Relaxed surfaces of FeB (Pccn)

Miller indices refer to the conventional cell with roughly a = 6.5 Å, b = 6.5 Å, c = 16.3 Å. A slab's termination, or an adsorbate's site, needn't be the most stable one. Unless it was free, the lattice is the bulk crystal's, which may come from another functional.

A (001) slab with H added as an adsorbate (40 B, 40 Fe and 1 H atoms, net moment 64.2 μB), relaxed in RPBE with the first 40 atoms held:
81
Lattice="6.496 0 0 0 6.5342 0 0 0 28.4515" pbc="T T F"
Fe 6.176 0.986 6.05
Fe 3.568 2.281 6.05
Fe 0.972 3.587 6.047
Fe 4.872 4.901 6.036
Fe 2.276 6.215 6.047
B 4.227 0.325 6.438
B 1.624 1.634 6.446
B 5.517 2.942 6.438
B 2.92 4.247 6.447
B 0.328 5.555 6.447
B 0.977 0.326 7.542
B 4.872 1.634 7.532
B 2.271 2.941 7.542
B 6.169 4.246 7.532
B 3.575 5.555 7.532
Fe 2.928 0.983 8.185
Fe 0.32 2.284 8.185
Fe 4.22 3.594 8.175
Fe 1.624 4.901 8.178
Fe 5.524 6.207 8.175
Fe 6.171 4.236 9.75
Fe 3.573 5.565 9.75
Fe 0.982 0.339 9.784
Fe 4.872 1.634 9.766
Fe 2.266 2.928 9.784
B 2.912 0.987 10.426
B 0.336 2.28 10.426
B 4.213 3.599 10.371
B 1.624 4.901 10.387
B 5.531 6.202 10.371
B 6.188 0.981 11.442
B 3.556 2.286 11.442
B 1.009 3.568 11.444
B 2.239 6.234 11.444
B 4.872 4.901 11.47
Fe 4.256 0.301 11.943
Fe 5.488 2.966 11.943
Fe 2.948 4.326 11.916
Fe 0.3 5.475 11.916
Fe 1.624 1.634 12.119
Fe 4.901 4.898 13.834
Fe 3.582 1.058 14.037
Fe 6.23 2.209 14.032
Fe 2.28 3.56 14.014
Fe 1.048 6.223 14.004
B 5.524 0.298 14.507
B 1.657 1.627 14.483
B 4.293 2.962 14.51
B 0.342 4.243 14.508
B 2.976 5.549 14.511
B 3.621 4.25 15.529
B 6.195 5.543 15.524
B 2.32 0.328 15.581
B 4.909 1.63 15.564
B 1 2.93 15.58
Fe 0.364 0.964 16.199
Fe 2.958 2.292 16.202
Fe 5.552 3.603 16.165
Fe 1.657 4.896 16.185
Fe 4.266 6.192 16.162
Fe 2.304 0.316 17.781
Fe 4.92 1.619 17.77
Fe 1.009 2.935 17.773
Fe 3.593 4.255 17.765
Fe 6.223 5.555 17.773
B 0.363 0.97 18.435
B 2.952 2.301 18.408
B 5.562 3.572 18.395
B 1.662 4.901 18.438
B 4.262 6.204 18.365
B 3.607 0.992 19.434
B 4.915 4.879 19.429
B 6.196 2.262 19.505
B 2.317 3.61 19.514
B 1.016 6.205 19.524
Fe 5.493 0.277 19.945
Fe 1.664 1.641 19.919
Fe 4.258 2.943 19.901
Fe 0.354 4.236 19.908
Fe 3.034 5.584 19.943
H 4.264 6.197 21.026

A (001) slab with H added as an adsorbate (40 B, 40 Fe and 1 H atoms, net moment 63 μB), relaxed in RPBE with the first 40 atoms held:
81
Lattice="6.496 0 0 0 6.5342 0 0 0 28.4515" pbc="T T F"
Fe 6.176 0.986 6.05
Fe 3.568 2.281 6.05
Fe 0.972 3.587 6.047
Fe 4.872 4.901 6.036
Fe 2.276 6.215 6.047
B 4.227 0.325 6.438
B 1.624 1.634 6.446
B 5.517 2.942 6.438
B 2.92 4.247 6.447
B 0.328 5.555 6.447
B 0.977 0.326 7.542
B 4.872 1.634 7.532
B 2.271 2.941 7.542
B 6.169 4.246 7.532
B 3.575 5.555 7.532
Fe 2.928 0.983 8.185
Fe 0.32 2.284 8.185
Fe 4.22 3.594 8.175
Fe 1.624 4.901 8.178
Fe 5.524 6.207 8.175
Fe 6.171 4.236 9.75
Fe 3.573 5.565 9.75
Fe 0.982 0.339 9.784
Fe 4.872 1.634 9.766
Fe 2.266 2.928 9.784
B 2.912 0.987 10.426
B 0.336 2.28 10.426
B 4.213 3.599 10.371
B 1.624 4.901 10.387
B 5.531 6.202 10.371
B 6.188 0.981 11.442
B 3.556 2.286 11.442
B 1.009 3.568 11.444
B 2.239 6.234 11.444
B 4.872 4.901 11.47
Fe 4.256 0.301 11.943
Fe 5.488 2.966 11.943
Fe 2.948 4.326 11.916
Fe 0.3 5.475 11.916
Fe 1.624 1.634 12.119
Fe 4.89 4.898 13.832
Fe 3.569 1.064 14.035
Fe 6.215 2.215 14.038
Fe 2.264 3.564 14.016
Fe 1.029 6.226 14.004
B 5.51 0.301 14.509
B 1.641 1.63 14.477
B 4.279 2.966 14.506
B 0.328 4.248 14.507
B 2.962 5.553 14.505
B 3.604 4.254 15.523
B 6.18 5.546 15.525
B 2.304 0.331 15.575
B 4.894 1.633 15.568
B 0.984 2.933 15.58
Fe 0.351 0.967 16.196
Fe 2.942 2.298 16.2
Fe 5.535 3.608 16.163
Fe 1.645 4.899 16.182
Fe 4.247 6.191 16.16
Fe 2.295 0.325 17.772
Fe 4.892 1.628 17.77
Fe 0.992 2.942 17.774
Fe 3.587 4.247 17.765
Fe 6.196 5.555 17.766
B 0.352 0.979 18.413
B 2.943 2.289 18.422
B 5.539 3.592 18.404
B 1.643 4.895 18.422
B 4.242 6.206 18.402
B 3.604 0.98 19.483
B 6.185 2.281 19.479
B 2.29 3.591 19.508
B 4.896 4.905 19.476
B 0.991 6.205 19.488
Fe 5.545 0.32 19.907
Fe 1.64 1.629 19.927
Fe 4.248 2.938 19.927
Fe 0.334 4.254 19.924
Fe 2.951 5.553 19.917
H 5.541 0.338 21.437

A (001) slab (40 B and 40 Fe atoms, net moment 64.6 μB), relaxed in RPBE with the first 40 atoms held:
80
Lattice="6.496 0 0 0 6.5342 0 0 0 28.4515" pbc="T T F"
Fe 6.176 0.986 6.05
Fe 3.568 2.281 6.05
Fe 0.972 3.587 6.047
Fe 4.872 4.901 6.036
Fe 2.276 6.215 6.047
B 4.227 0.325 6.438
B 1.624 1.634 6.446
B 5.517 2.942 6.438
B 2.92 4.247 6.447
B 0.328 5.555 6.447
B 0.977 0.326 7.542
B 4.872 1.634 7.532
B 2.271 2.941 7.542
B 6.169 4.246 7.532
B 3.575 5.555 7.532
Fe 2.928 0.983 8.185
Fe 0.32 2.284 8.185
Fe 4.22 3.594 8.175
Fe 1.624 4.901 8.178
Fe 5.524 6.207 8.175
Fe 6.171 4.236 9.75
Fe 3.573 5.565 9.75
Fe 0.982 0.339 9.784
Fe 4.872 1.634 9.766
Fe 2.266 2.928 9.784
B 2.912 0.987 10.426
B 0.336 2.28 10.426
B 4.213 3.599 10.371
B 1.624 4.901 10.387
B 5.531 6.202 10.371
B 6.188 0.981 11.442
B 3.556 2.286 11.442
B 1.009 3.568 11.444
B 2.239 6.234 11.444
B 4.872 4.901 11.47
Fe 4.256 0.301 11.943
Fe 5.488 2.966 11.943
Fe 2.948 4.326 11.916
Fe 0.3 5.475 11.916
Fe 1.624 1.634 12.119
Fe 4.883 4.899 13.837
Fe 3.561 1.058 14.038
Fe 6.208 2.209 14.036
Fe 2.254 3.566 14.012
Fe 1.022 6.23 14.008
B 5.501 0.299 14.51
B 1.636 1.632 14.483
B 4.269 2.965 14.511
B 0.32 4.246 14.511
B 2.953 5.552 14.513
B 3.598 4.253 15.527
B 6.174 5.545 15.526
B 2.296 0.33 15.581
B 4.886 1.632 15.566
B 0.978 2.934 15.581
Fe 0.339 0.968 16.202
Fe 2.938 2.297 16.204
Fe 5.529 3.604 16.17
Fe 1.638 4.899 16.188
Fe 4.244 6.194 16.17
Fe 2.293 0.326 17.777
Fe 4.888 1.632 17.774
Fe 0.988 2.939 17.776
Fe 3.585 4.249 17.768
Fe 6.191 5.551 17.767
B 0.344 0.978 18.42
B 2.938 2.287 18.421
B 5.536 3.592 18.411
B 1.64 4.9 18.42
B 4.241 6.207 18.413
B 3.592 0.979 19.506
B 6.185 2.286 19.504
B 2.285 3.591 19.512
B 4.889 4.9 19.506
B 0.996 6.208 19.511
Fe 5.541 0.319 19.907
Fe 1.64 1.632 19.913
Fe 4.236 2.946 19.904
Fe 0.338 4.252 19.901
Fe 2.944 5.546 19.904
